Relaxed point defects in BiGaO4 (P2/c)

Each is one defect in a periodic cell, named by the atoms that it adds and removes. Nearby atoms may have rearranged, and its site needn't be the most stable one. Unless it was free, the lattice is the bulk crystal's, which may come from another functional.

O in place of one Ga atom (Bi16Ga15O65, charge +1, atomic moments summing to 1.7 μB), loosely relaxed in r2SCAN:
96
Lattice="9.3983 -5.6742 0.2072 -9.3983 -5.6742 -0.2072 -0.0472 -5.6742 -10.3161" pbc="T T T"
O 3.453 -14.801 -10.063
O -1.37 -14.734 -10.041
O -5.886 -12.001 -10.012
O -1.415 -9.113 -9.979
O -1.211 -6.406 -9.959
O 3.329 -9.023 -9.925
O -1.181 -11.993 -9.832
O 3.56 -11.913 -9.751
O 1.717 -13.675 -9.225
Bi -4.746 -10.341 -9.181
Bi -0.179 -16.125 -9.141
Ga -2.411 -13.3 -9.068
Ga -2.435 -7.65 -9.083
Bi -0.049 -10.261 -8.952
Bi 4.653 -10.3 -8.971
Ga 2.316 -7.618 -8.989
O 1.194 -14.592 -8.299
O -3.615 -11.965 -8.277
O 1.105 -6.25 -8.207
O 5.863 -11.937 -8.078
O 1.066 -11.795 -8.062
O -3.572 -8.992 -8.079
O 1.246 -8.955 -7.982
O 5.958 -9.046 -7.936
O -1.325 -13.643 -7.458
O -5.876 -8.111 -7.512
O -1.366 -7.965 -7.455
O -5.911 -10.732 -7.433
O -1.274 -10.683 -7.266
O 3.352 -7.954 -7.328
O -1.131 -5.023 -7.299
O 3.568 -10.699 -7.168
Bi -4.655 -6.646 -6.562
Ga -6.949 -9.439 -6.487
Ga -2.416 -9.377 -6.468
Bi -0.01 -6.746 -6.46
Bi -0.068 -12.34 -6.427
Ga 2.332 -9.39 -6.381
Ga 7.034 -9.36 -6.314
Bi 4.653 -6.711 -6.322
O -8.001 -7.928 -5.789
O -3.624 -10.705 -5.683
O 1.117 -5.001 -5.661
O 1.103 -10.674 -5.568
O 5.881 -10.696 -5.49
O -3.409 -7.947 -5.546
O 1.288 -7.958 -5.406
O 5.984 -7.957 -5.348
O -5.994 -9.054 -4.895
O -1.326 -9.009 -4.854
O -5.824 -6.286 -4.848
O -1.16 -11.948 -4.681
O 3.364 -9.035 -4.732
O 8.101 -8.99 -4.69
O -1.132 -6.273 -4.729
O 3.516 -6.278 -4.592
Ga -7.031 -7.604 -4.048
Bi -4.698 -10.327 -3.907
Ga -2.357 -7.598 -3.929
Bi -0.015 -4.591 -3.907
Bi 4.707 -10.292 -3.784
Bi -0.006 -10.243 -3.846
Ga 2.341 -7.607 -3.77
Ga 7.013 -7.604 -3.711
O 1.154 -11.964 -3.08
O -3.551 -6.296 -3.143
O -3.394 -9.023 -2.965
O 1.117 -6.27 -2.997
O 5.801 -6.326 -2.873
O 1.271 -3.335 -2.885
O 1.287 -9.014 -2.776
O 5.976 -9.034 -2.772
O -6.03 -7.985 -2.394
O -1.295 -7.973 -2.282
O -5.83 -5.128 -2.301
O -1.33 -2.334 -2.311
O -1.183 -5.019 -2.178
O -1.129 -10.74 -2.14
O 3.337 -7.97 -2.132
O 3.532 -5.054 -2.014
Ga -2.357 -9.422 -1.357
Bi -4.683 -6.771 -1.42
Bi 0.027 -1.118 -1.381
Ga 2.434 -9.537 -1.27
Bi -0.091 -6.613 -1.296
Ga -2.388 -3.736 -1.348
Ga 2.342 -3.744 -1.235
Bi 4.663 -6.746 -1.11
O -3.53 -5.112 -0.573
O 1.14 -10.8 -0.474
O -3.385 -7.998 -0.391
O 1.104 -5.058 -0.426
O 5.886 -5.053 -0.361
O -3.386 -2.343 -0.392
O 1.263 -2.354 -0.288
O 1.198 -8.184 -0.15

O in place of one Ga atom (Bi16Ga15O65, charge -1), loosely relaxed in r2SCAN:
96
Lattice="9.3983 -5.6742 0.2072 -9.3983 -5.6742 -0.2072 -0.0472 -5.6742 -10.3161" pbc="T T T"
O -1.387 -9.031 -10.056
O -1.385 -14.733 -10.02
O 3.379 -14.698 -9.956
O -5.891 -11.974 -9.994
O 3.372 -8.977 -9.968
O 3.592 -11.827 -9.872
O -1.173 -6.3 -9.879
O -1.08 -12.012 -9.797
Bi -4.778 -10.255 -9.187
Ga -2.409 -13.28 -9.102
Bi -0.073 -10.234 -9.08
Ga -2.407 -7.608 -9.104
Bi -0.024 -15.947 -9.033
Bi 4.693 -10.274 -9.026
Ga 2.307 -7.614 -8.998
O 2.345 -12.952 -8.357
O -3.61 -11.935 -8.329
O 1.097 -6.323 -8.18
O 5.818 -11.965 -8.11
O 1.32 -9.113 -8.063
O -3.469 -9.019 -8.134
O 1.49 -11.968 -7.87
O 5.92 -9.021 -7.942
O 0.986 -14.796 -7.74
O -1.305 -8.033 -7.504
O -6.237 -7.857 -7.523
O -1.464 -13.635 -7.445
O -5.872 -10.678 -7.405
O -1.103 -10.754 -7.324
O 3.319 -7.949 -7.345
O -1.241 -5.111 -7.314
O 3.627 -10.649 -7.194
Ga -7.176 -9.518 -6.572
Bi -4.677 -6.636 -6.561
Ga -2.369 -9.419 -6.544
Bi -0.062 -6.731 -6.459
Bi -0.05 -12.538 -6.414
Ga 2.323 -9.426 -6.402
Bi 4.672 -6.714 -6.387
Ga 7 -9.422 -6.316
O -3.56 -10.736 -5.739
O 1.123 -10.756 -5.613
O -8.129 -8.066 -5.569
O -3.398 -7.957 -5.601
O 5.836 -10.711 -5.459
O 1.246 -8.011 -5.464
O 1.113 -5.156 -5.517
O 5.952 -7.989 -5.356
O -5.996 -9.03 -5.049
O -1.348 -9.059 -4.898
O 3.361 -9.042 -4.781
O -5.862 -6.289 -4.833
O -1.168 -11.984 -4.717
O 8.084 -9.044 -4.69
O -1.179 -6.309 -4.706
O 3.54 -6.299 -4.648
Bi -4.713 -10.302 -4.007
Ga -7.051 -7.632 -4.028
Bi 0.004 -10.291 -3.905
Ga -2.375 -7.626 -3.932
Ga 2.32 -7.614 -3.843
Bi -0.04 -4.636 -3.831
Bi 4.649 -10.284 -3.749
Ga 7.019 -7.624 -3.734
O -3.594 -6.299 -3.148
O 1.131 -11.987 -3.04
O -3.412 -9.039 -3.007
O 1.132 -6.304 -3.023
O 1.298 -9.048 -2.885
O 5.821 -6.307 -2.95
O 1.314 -3.402 -2.862
O 6.006 -9.059 -2.79
O -6.018 -7.976 -2.411
O -1.33 -7.974 -2.313
O -1.298 -2.332 -2.325
O -1.128 -10.725 -2.173
O 3.389 -7.981 -2.226
O -5.858 -5.047 -2.228
O -1.132 -5.084 -2.087
O 3.556 -5.031 -2.08
Ga -2.324 -9.395 -1.379
Bi -4.706 -6.73 -1.4
Ga -2.367 -3.742 -1.37
Bi 0.05 -6.808 -1.274
Bi -0.009 -1.052 -1.307
Ga 2.346 -9.361 -1.196
Bi 4.691 -6.726 -1.204
Ga 2.358 -3.744 -1.236
O -3.519 -5.088 -0.563
O 1.15 -10.759 -0.447
O -3.38 -7.969 -0.417
O 1.161 -5.075 -0.417
O 5.921 -5.037 -0.412
O -3.376 -2.307 -0.433
O 1.236 -8.074 -0.276
O 1.264 -2.341 -0.289

O in place of one Ga atom (Bi16Ga15O65, charge +2, atomic moments summing to 2.5 μB), loosely relaxed in r2SCAN:
96
Lattice="9.3983 -5.6742 0.2072 -9.3983 -5.6742 -0.2072 -0.0472 -5.6742 -10.3161" pbc="T T T"
O 3.464 -14.794 -10.055
O -1.388 -14.744 -10.034
O -5.884 -12.017 -10.017
O -1.416 -9.12 -9.99
O -1.227 -6.404 -9.968
O 3.291 -9.069 -9.919
O -1.164 -11.991 -9.843
O 3.484 -11.943 -9.742
O 1.708 -13.697 -9.201
Bi -4.744 -10.351 -9.176
Bi -0.189 -16.128 -9.135
Ga -2.383 -13.279 -9.062
Ga -2.425 -7.659 -9.089
Bi -0.042 -10.261 -8.96
Ga 2.299 -7.608 -8.987
Bi 4.681 -10.205 -8.931
O 1.189 -14.625 -8.271
O -3.603 -11.961 -8.274
O 5.722 -11.986 -8.183
O 1.093 -6.25 -8.203
O 1.088 -11.787 -8.067
O -3.585 -8.982 -8.083
O 1.234 -8.941 -7.977
O 5.994 -9.012 -7.903
O -1.294 -13.64 -7.453
O -5.904 -8.083 -7.519
O -1.394 -7.948 -7.454
O -5.909 -10.741 -7.431
O -1.265 -10.675 -7.277
O 3.376 -7.969 -7.349
O -1.181 -5.056 -7.312
O 3.566 -10.684 -7.184
Bi -4.674 -6.651 -6.557
Ga -6.954 -9.438 -6.504
Ga -2.417 -9.378 -6.474
Bi -0.018 -6.748 -6.461
Bi -0.054 -12.322 -6.425
Ga 2.328 -9.378 -6.381
Ga 7.064 -9.353 -6.291
Bi 4.663 -6.716 -6.321
O -7.988 -7.915 -5.795
O -3.621 -10.702 -5.689
O 1.104 -4.992 -5.677
O 1.112 -10.662 -5.56
O 5.875 -10.694 -5.511
O -3.415 -7.943 -5.548
O 1.296 -7.948 -5.412
O 5.994 -7.956 -5.343
O -6.001 -9.052 -4.899
O -1.328 -9.004 -4.856
O -5.827 -6.273 -4.844
O -1.15 -11.94 -4.68
O 3.369 -9.024 -4.731
O 8.114 -8.99 -4.68
O -1.132 -6.274 -4.727
O 3.529 -6.275 -4.585
Ga -7.035 -7.595 -4.053
Bi -4.697 -10.309 -3.92
Ga -2.357 -7.595 -3.929
Bi -0.008 -4.606 -3.908
Bi 4.71 -10.288 -3.791
Bi -0.01 -10.236 -3.84
Ga 2.344 -7.606 -3.775
Ga 7.035 -7.602 -3.721
O 1.155 -11.956 -3.072
O -3.544 -6.286 -3.141
O -3.404 -9.015 -2.954
O 1.136 -6.266 -3.002
O 5.839 -6.298 -2.898
O 1.274 -3.337 -2.894
O 1.287 -9.004 -2.762
O 5.971 -9.019 -2.765
O -6.029 -7.99 -2.395
O -1.309 -7.971 -2.274
O -5.822 -5.122 -2.297
O -1.337 -2.33 -2.304
O -1.142 -5.018 -2.16
O -1.133 -10.736 -2.13
O 3.332 -7.959 -2.119
O 3.552 -5.069 -1.993
Ga -2.363 -9.424 -1.353
Bi -4.671 -6.773 -1.419
Ga -2.376 -3.756 -1.356
Bi 0.027 -1.116 -1.38
Ga 2.431 -9.545 -1.254
Bi -0.065 -6.642 -1.302
Ga 2.325 -3.74 -1.261
Bi 4.715 -6.754 -1.178
O -3.523 -5.119 -0.57
O 1.14 -10.815 -0.464
O -3.415 -8.028 -0.36
O 1.177 -5.111 -0.404
O -3.396 -2.346 -0.394
O 5.836 -5.062 -0.341
O 1.254 -2.372 -0.285
O 1.191 -8.21 -0.147

O in place of one Bi atom (Bi15Ga16O65, charge +1, atomic moments summing to 1.6 μB), loosely relaxed in r2SCAN:
96
Lattice="9.3983 -5.6742 0.2072 -9.3983 -5.6742 -0.2072 -0.0472 -5.6742 -10.3161" pbc="T T T"
O -5.869 -11.999 -10.01
O -1.371 -9.089 -10.013
O 3.298 -14.708 -9.905
O -1.171 -11.975 -9.87
O 3.409 -9.049 -9.944
O -1.007 -14.673 -9.799
O 3.558 -11.947 -9.786
O -1.143 -6.36 -9.739
O -0.105 -15.405 -9.059
Ga 2.302 -13.203 -9.07
Bi -4.774 -10.3 -9.148
Ga -2.407 -7.67 -9.052
Ga -2.365 -13.222 -8.991
Bi -0.04 -10.312 -9.026
Ga 2.323 -7.664 -8.997
Bi 4.696 -10.293 -8.9
O 0.774 -14.698 -8.357
O -3.632 -11.956 -8.271
O 1.043 -6.362 -8.332
O 1.091 -11.992 -8.182
O 5.772 -12.011 -8.051
O -3.493 -9.051 -8.105
O 1.294 -9.092 -8.039
O 6.002 -9.022 -7.92
O -6.195 -8.039 -7.604
O -5.961 -10.765 -7.439
O -1.357 -8.022 -7.437
O 3.382 -8.014 -7.366
O -1.408 -13.594 -7.341
O -1.18 -10.735 -7.288
O -1.391 -5.139 -7.283
O 3.509 -10.758 -7.2
Bi -4.794 -6.774 -6.555
Bi -0.017 -6.704 -6.572
Ga -7.011 -9.43 -6.52
Ga -2.384 -9.419 -6.486
Bi -0.031 -12.371 -6.418
Ga 2.311 -9.412 -6.393
Bi 4.642 -6.741 -6.335
Ga 6.973 -9.374 -6.243
O -3.618 -10.728 -5.722
O -8.125 -7.998 -5.675
O 1.059 -4.986 -5.728
O 1.108 -10.722 -5.577
O -3.43 -7.987 -5.553
O 5.775 -10.742 -5.504
O 1.284 -7.95 -5.499
O 5.941 -7.979 -5.291
O -5.986 -9.014 -4.967
O -1.354 -9.082 -4.831
O 3.369 -9.041 -4.779
O -5.888 -6.302 -4.813
O -1.121 -6.321 -4.765
O -1.163 -11.96 -4.673
O 8.062 -9.036 -4.636
O 3.509 -6.261 -4.619
Bi -4.7 -10.298 -3.967
Ga -7.089 -7.608 -4.002
Ga -2.336 -7.611 -3.939
Ga 2.322 -7.621 -3.852
Bi -0.015 -4.64 -3.915
Bi -0.013 -10.31 -3.822
Bi 4.688 -10.287 -3.765
Ga 7.052 -7.623 -3.677
O -3.541 -6.304 -3.132
O 1.136 -6.286 -3.06
O 1.093 -11.997 -2.986
O -3.422 -9.019 -2.956
O 1.31 -9.034 -2.892
O 5.874 -6.264 -2.905
O 1.323 -3.408 -2.905
O 6.003 -9.041 -2.748
O -5.998 -7.986 -2.39
O -1.298 -7.993 -2.269
O 3.431 -7.978 -2.23
O -5.807 -5.064 -2.239
O -1.137 -5.049 -2.16
O -1.311 -2.278 -2.236
O -1.08 -10.665 -2.009
O 3.595 -5.053 -2.017
Ga -2.381 -9.419 -1.379
Bi -4.64 -6.771 -1.391
Ga 2.398 -9.375 -1.285
Bi 0.003 -6.696 -1.312
Ga -2.341 -3.74 -1.342
Ga 2.358 -3.747 -1.252
Bi 4.733 -6.734 -1.195
Bi -0.003 -1.033 -1.178
O 1.339 -10.801 -0.454
O -3.546 -5.078 -0.539
O 1.379 -7.92 -0.39
O 1.153 -5.059 -0.446
O -3.417 -2.342 -0.371
O -3.257 -8.026 -0.341
O 5.935 -5.088 -0.288
O 1.328 -2.348 -0.303

O in place of one Bi atom (Bi15Ga16O65, charge -1), loosely relaxed in r2SCAN:
96
Lattice="9.3983 -5.6742 0.2072 -9.3983 -5.6742 -0.2072 -0.0472 -5.6742 -10.3161" pbc="T T T"
O -5.805 -12.017 -9.985
O -1.389 -9.112 -10.01
O 3.242 -14.755 -9.872
O -1.049 -14.723 -9.865
O -1.167 -11.989 -9.855
O 3.4 -9.041 -9.929
O -1.346 -6.346 -9.851
O 3.529 -11.936 -9.793
Bi -4.752 -10.305 -9.15
O -0.114 -15.483 -9.141
Ga 2.33 -13.199 -9.073
Ga -2.398 -7.648 -9.069
Ga -2.363 -13.237 -8.984
Bi -0.041 -10.3 -9.022
Ga 2.317 -7.634 -8.979
Bi 4.685 -10.287 -8.895
O 0.689 -14.772 -8.457
O -3.589 -11.956 -8.26
O 1.09 -12.024 -8.191
O 1.237 -6.333 -8.235
O 5.71 -12.031 -8.069
O -3.483 -9.047 -8.113
O 1.312 -9.114 -8.042
O 6.047 -9.061 -7.931
O -6.211 -8.047 -7.592
O -1.33 -8.039 -7.466
O -1.354 -13.615 -7.368
O -5.859 -10.731 -7.385
O 3.45 -8.052 -7.363
O -1.171 -10.74 -7.285
O -1.279 -5.094 -7.263
O 3.492 -10.751 -7.186
Bi -0.01 -6.609 -6.669
Ga -6.952 -9.442 -6.466
Ga -2.359 -9.389 -6.495
Bi -4.801 -6.758 -6.539
Bi -0.017 -12.37 -6.414
Ga 2.291 -9.361 -6.382
Ga 7.061 -9.464 -6.262
Bi 4.684 -6.755 -6.329
O -3.582 -10.724 -5.704
O -8.11 -7.988 -5.667
O 1.148 -4.986 -5.663
O 1.1 -10.708 -5.579
O -3.421 -7.967 -5.566
O 5.763 -10.744 -5.488
O 1.269 -7.907 -5.519
O 5.993 -8.005 -5.318
O -5.957 -8.988 -4.932
O -1.362 -9.083 -4.825
O 3.359 -9.026 -4.771
O -5.904 -6.297 -4.797
O -1.08 -6.321 -4.751
O -1.173 -11.964 -4.697
O 8.089 -9.04 -4.63
O 3.539 -6.276 -4.607
Bi -4.685 -10.302 -3.957
Ga -7.117 -7.59 -3.972
Ga -2.31 -7.593 -3.952
Ga 2.291 -7.617 -3.866
Bi 0.007 -4.653 -3.913
Bi -0.031 -10.321 -3.816
Bi 4.68 -10.27 -3.761
Ga 7.086 -7.635 -3.668
O -3.534 -6.299 -3.138
O 1.057 -11.996 -2.974
O -3.435 -8.989 -2.964
O 1.156 -6.284 -3.028
O 1.29 -9.03 -2.902
O 5.849 -6.295 -2.916
O 1.334 -3.413 -2.902
O 6.014 -9.041 -2.757
O -6.004 -7.97 -2.369
O -1.302 -7.985 -2.263
O 3.394 -8.004 -2.209
O -5.807 -5.07 -2.236
O -1.126 -5.04 -2.152
O -1.296 -2.257 -2.227
O -1.191 -10.693 -2.1
O 3.567 -5.051 -2.029
Ga -2.398 -9.433 -1.392
Bi -4.626 -6.768 -1.392
Ga -2.322 -3.702 -1.351
Ga 2.314 -9.446 -1.266
Bi -0.008 -6.691 -1.304
Bi 4.703 -6.747 -1.198
Ga 2.338 -3.72 -1.233
Bi -0.037 -0.954 -1.08
O -3.53 -5.077 -0.553
O 1.186 -10.725 -0.498
O 1.36 -7.913 -0.366
O 1.15 -5.059 -0.437
O -3.493 -2.394 -0.37
O -3.245 -8.028 -0.342
O 5.832 -5.048 -0.339
O 1.307 -2.351 -0.278

O in place of one Bi atom (Bi15Ga16O65, charge -3), loosely relaxed in r2SCAN:
96
Lattice="9.3983 -5.6742 0.2072 -9.3983 -5.6742 -0.2072 -0.0472 -5.6742 -10.3161" pbc="T T T"
O -1.236 -14.352 -10.309
O -5.849 -12.019 -9.982
O -1.396 -9.056 -9.999
O 3.283 -14.779 -9.864
O 3.334 -9.098 -9.921
O -1.247 -11.841 -9.821
O -1.333 -6.275 -9.8
O 3.542 -12.001 -9.741
Ga -2.335 -13.315 -9.124
Bi -4.741 -10.339 -9.143
Bi -0.019 -10.262 -9.06
Ga -2.395 -7.614 -9.096
Ga 2.283 -13.313 -9.007
Ga 2.335 -7.665 -8.99
Bi 4.676 -10.312 -8.924
O -0.078 -15.566 -8.321
O -3.6 -12.005 -8.294
O 1.088 -12.011 -8.216
O 1.315 -6.367 -8.167
O -3.466 -9.047 -8.128
O 5.78 -11.988 -8.042
O 1.29 -9.085 -7.992
O 6.076 -9.102 -7.986
O 0.959 -14.7 -7.792
O -6.157 -8.032 -7.565
O -1.476 -13.503 -7.368
O -5.85 -10.726 -7.367
O -1.364 -7.954 -7.447
O -1.126 -10.695 -7.298
O 3.462 -8.074 -7.345
O -0.877 -4.783 -7.29
O 3.504 -10.754 -7.195
Bi -4.8 -6.765 -6.558
Bi 0.1 -6.712 -6.604
Bi -0.008 -12.394 -6.457
Ga -7.105 -9.449 -6.547
Ga -2.361 -9.413 -6.532
Ga 2.325 -9.411 -6.367
Ga 7.031 -9.323 -6.269
Bi 4.677 -6.739 -6.329
O -3.584 -10.736 -5.712
O 1.123 -10.743 -5.592
O 5.827 -10.717 -5.567
O -8.123 -7.962 -5.623
O -3.449 -8.006 -5.594
O 1.177 -5.091 -5.526
O 1.295 -7.991 -5.449
O 5.946 -8.004 -5.278
O -6.018 -9.019 -4.974
O -1.347 -9.097 -4.896
O -1.156 -6.299 -4.877
O 3.369 -9.057 -4.751
O -5.868 -6.298 -4.81
O -1.183 -11.982 -4.739
O 8.084 -9.069 -4.621
O 3.529 -6.315 -4.59
Bi -4.733 -10.302 -3.971
Ga -7.143 -7.607 -3.986
Ga -2.36 -7.606 -4.035
Bi -0.04 -10.345 -3.852
Bi 4.737 -10.272 -3.799
Ga 2.288 -7.636 -3.788
Bi -0.043 -4.741 -3.829
Ga 7.108 -7.621 -3.64
O -3.564 -6.296 -3.204
O 1.045 -12.004 -2.994
O -3.457 -9.017 -3.007
O 1.279 -9.078 -2.875
O 1.051 -6.392 -2.947
O 5.819 -6.301 -2.923
O 1.289 -3.452 -2.904
O 6.03 -9.036 -2.756
O -1.346 -7.968 -2.478
O -6.08 -7.993 -2.394
O -5.83 -5.051 -2.295
O -1.215 -10.694 -2.15
O 3.408 -8.039 -2.204
O -1.288 -2.239 -2.199
O -1.19 -5.097 -2.103
O 3.51 -5.074 -2.036
Bi -4.731 -6.718 -1.46
Ga -2.341 -9.349 -1.363
Ga -2.32 -3.697 -1.332
Ga 2.288 -9.481 -1.22
Bi -0.151 -6.9 -1.185
Bi 4.673 -6.738 -1.199
Ga 2.266 -3.752 -1.242
Bi -0.025 -0.877 -1.051
O -3.587 -5.033 -0.587
O -3.426 -7.933 -0.458
O 1.108 -5.107 -0.457
O 1.223 -10.75 -0.432
O 5.809 -5.015 -0.375
O -3.474 -2.341 -0.382
O 1.435 -7.911 -0.343
O 1.261 -2.375 -0.251

O in place of one Bi atom (Bi15Ga16O65, charge +2, atomic moments summing to 0.8 μB), loosely relaxed in r2SCAN:
96
Lattice="9.3983 -5.6742 0.2072 -9.3983 -5.6742 -0.2072 -0.0472 -5.6742 -10.3161" pbc="T T T"
O -5.912 -11.973 -10.01
O -1.375 -9.108 -10.018
O 3.24 -14.731 -9.875
O -1.17 -11.991 -9.872
O 3.423 -9.04 -9.946
O -0.972 -14.731 -9.792
O 3.596 -11.938 -9.785
O -1.104 -6.396 -9.723
O -0.112 -15.444 -9.094
Ga 2.346 -13.149 -9.07
Bi -4.788 -10.289 -9.138
Ga -2.402 -7.687 -9.056
Ga -2.406 -13.162 -8.985
Bi -0.039 -10.32 -9.024
Ga 2.321 -7.678 -8.991
Bi 4.716 -10.279 -8.908
O 0.7 -14.753 -8.394
O 1.004 -6.388 -8.358
O -3.655 -11.936 -8.258
O 1.091 -12.011 -8.176
O -3.506 -9.036 -8.099
O 5.849 -11.965 -8.03
O 1.298 -9.108 -8.032
O 6.043 -9.025 -7.94
O -6.189 -8.033 -7.604
O -1.365 -13.615 -7.384
O -5.976 -10.758 -7.431
O -1.362 -8.037 -7.436
O 3.386 -8.018 -7.367
O -1.187 -10.747 -7.292
O 3.527 -10.758 -7.213
O -1.301 -5.058 -7.237
Bi -4.775 -6.765 -6.562
Bi -0.016 -6.744 -6.562
Ga -6.988 -9.424 -6.494
Ga -2.387 -9.427 -6.479
Bi -0.032 -12.366 -6.4
Ga 2.324 -9.427 -6.388
Bi 4.615 -6.73 -6.327
Ga 6.948 -9.365 -6.23
O 1.017 -4.966 -5.776
O -3.631 -10.726 -5.722
O -8.13 -8.009 -5.675
O 1.114 -10.727 -5.572
O -3.43 -7.988 -5.551
O 5.776 -10.738 -5.494
O 1.3 -7.958 -5.5
O 5.955 -7.957 -5.318
O -5.993 -9.014 -4.949
O -1.345 -9.08 -4.828
O 3.378 -9.036 -4.775
O -5.886 -6.306 -4.82
O -1.103 -6.333 -4.755
O -1.171 -11.958 -4.668
O 8.058 -9.036 -4.645
O 3.496 -6.255 -4.61
Bi -4.702 -10.297 -3.968
Ga -7.088 -7.603 -3.999
Ga -2.334 -7.606 -3.938
Bi -0.015 -4.639 -3.915
Bi -0.008 -10.313 -3.821
Bi 4.684 -10.298 -3.761
Ga 2.324 -7.625 -3.848
Ga 7.045 -7.627 -3.684
O -3.541 -6.308 -3.119
O 1.149 -6.281 -3.064
O 1.082 -12.008 -2.986
O -3.421 -9.016 -2.974
O 1.313 -9.033 -2.882
O 5.886 -6.257 -2.913
O 1.313 -3.402 -2.902
O 5.989 -9.035 -2.751
O -5.995 -7.989 -2.389
O -1.291 -8.005 -2.262
O 3.421 -7.957 -2.207
O -5.808 -5.063 -2.237
O -1.14 -5.052 -2.164
O -1.331 -2.291 -2.241
O -1.043 -10.653 -1.971
O 3.608 -5.053 -2.013
Ga -2.41 -9.42 -1.418
Bi -4.653 -6.768 -1.378
Ga 2.425 -9.359 -1.295
Bi 0.007 -6.684 -1.328
Ga -2.353 -3.755 -1.347
Ga 2.364 -3.755 -1.254
Bi 4.758 -6.726 -1.201
Bi -0.009 -1.086 -1.19
O 1.214 -10.702 -0.543
O -3.56 -5.08 -0.525
O 1.162 -5.068 -0.437
O -3.423 -2.348 -0.367
O -3.251 -8.024 -0.337
O 1.346 -7.925 -0.346
O 5.95 -5.083 -0.298
O 1.34 -2.359 -0.303

O in place of one Bi atom (Bi15Ga16O65, charge -2, atomic moments summing to 0.9 μB), loosely relaxed in r2SCAN:
96
Lattice="9.3983 -5.6742 0.2072 -9.3983 -5.6742 -0.2072 -0.0472 -5.6742 -10.3161" pbc="T T T"
O -1.257 -14.384 -10.261
O -5.855 -12.008 -9.974
O -1.391 -9.063 -9.998
O 3.282 -14.767 -9.862
O 3.331 -9.087 -9.914
O 3.548 -11.969 -9.758
O -1.239 -11.848 -9.836
O -1.334 -6.282 -9.814
Ga -2.341 -13.3 -9.112
Bi -4.74 -10.334 -9.148
Bi -0.018 -10.271 -9.053
Ga -2.397 -7.615 -9.105
Ga 2.332 -13.26 -9.039
Ga 2.327 -7.66 -8.99
Bi 4.683 -10.295 -8.928
O -0.061 -15.629 -8.359
O -3.597 -11.993 -8.279
O 1.07 -12.051 -8.214
O 1.262 -6.375 -8.163
O -3.468 -9.041 -8.129
O 5.771 -11.99 -8.049
O 1.283 -9.088 -7.982
O 6.066 -9.087 -7.97
O 0.935 -14.822 -7.882
O -6.182 -8.035 -7.571
O -1.425 -13.54 -7.383
O -5.872 -10.72 -7.38
O -1.366 -7.952 -7.443
O -1.138 -10.696 -7.294
O 3.448 -8.064 -7.339
O -0.881 -4.798 -7.345
O 3.502 -10.761 -7.206
Bi -4.799 -6.767 -6.568
Bi 0.106 -6.773 -6.567
Ga -7.067 -9.453 -6.504
Ga -2.373 -9.41 -6.526
Bi -0.023 -12.373 -6.44
Ga 2.339 -9.424 -6.364
Ga 6.997 -9.298 -6.262
Bi 4.664 -6.728 -6.33
O -3.599 -10.727 -5.71
O 1.117 -10.74 -5.581
O 5.826 -10.715 -5.567
O -8.134 -7.984 -5.647
O -3.452 -7.998 -5.59
O 1.168 -5.099 -5.559
O 1.312 -8.013 -5.427
O 5.952 -7.977 -5.281
O -6.009 -9.014 -4.96
O -1.342 -9.084 -4.895
O -1.15 -6.301 -4.89
O -5.872 -6.297 -4.824
O -1.189 -11.967 -4.725
O 3.381 -9.059 -4.748
O 8.083 -9.069 -4.64
O 3.527 -6.304 -4.588
Bi -4.723 -10.296 -3.955
Ga -7.146 -7.602 -3.993
Ga -2.365 -7.612 -4.019
Bi -0.037 -10.326 -3.83
Bi 4.738 -10.277 -3.792
Ga 2.308 -7.635 -3.774
Bi -0.036 -4.72 -3.848
Ga 7.107 -7.618 -3.633
O -3.563 -6.297 -3.196
O 1.045 -12.001 -3.003
O -3.444 -9.013 -2.991
O 1.056 -6.375 -2.969
O 1.28 -9.06 -2.864
O 5.828 -6.295 -2.922
O 1.29 -3.442 -2.91
O 6.034 -9.037 -2.76
O -6.074 -7.985 -2.399
O -1.345 -7.954 -2.446
O -5.827 -5.055 -2.292
O 3.411 -8.03 -2.191
O -1.284 -2.246 -2.207
O -1.214 -10.693 -2.142
O -1.178 -5.092 -2.119
O 3.519 -5.068 -2.033
Bi -4.732 -6.719 -1.446
Ga -2.337 -9.355 -1.342
Ga -2.315 -3.699 -1.336
Ga 2.288 -9.484 -1.216
Bi -0.123 -6.871 -1.199
Bi 4.687 -6.733 -1.2
Ga 2.273 -3.74 -1.245
Bi -0.031 -0.887 -1.065
O -3.58 -5.04 -0.585
O 1.117 -5.103 -0.456
O 1.207 -10.745 -0.44
O -3.44 -7.944 -0.436
O 5.818 -5.019 -0.368
O -3.476 -2.352 -0.385
O 1.414 -7.921 -0.328
O 1.264 -2.366 -0.253
